Relaxed surfaces of ZrGeSb (P4/nmm)

Miller indices refer to the conventional cell with roughly a = 3.8 Å, c = 8.6 Å. A slab's termination, or an adsorbate's site, needn't be the most stable one. Unless it was free, the lattice is the bulk crystal's, which may come from another functional.

A (001) slab with CH3 added as an adsorbate (CGe4H3Sb4Zr4), relaxed in RPBE with the first 8 atoms held:
16
Lattice="3.8701 3.8701 0 -3.8701 3.8701 0 0 0 21.7962" pbc="T T F"
Sb -0.968 2.903 6.401
Sb 2.903 2.903 6.401
Zr 0.968 0.968 7.454
Zr 0.968 4.838 7.454
Ge -0.968 0.968 9.648
Ge -2.903 2.903 9.648
Ge 0.968 2.903 9.648
Ge -0.968 4.838 9.648
Zr -0.967 2.901 11.837
Zr 2.903 2.905 11.837
Sb -2.901 4.838 12.927
Sb 0.961 4.835 13.001
C 0.939 4.835 15.211
H 1.402 3.91 15.567
H -0.1 4.894 15.55
H 1.503 5.703 15.567
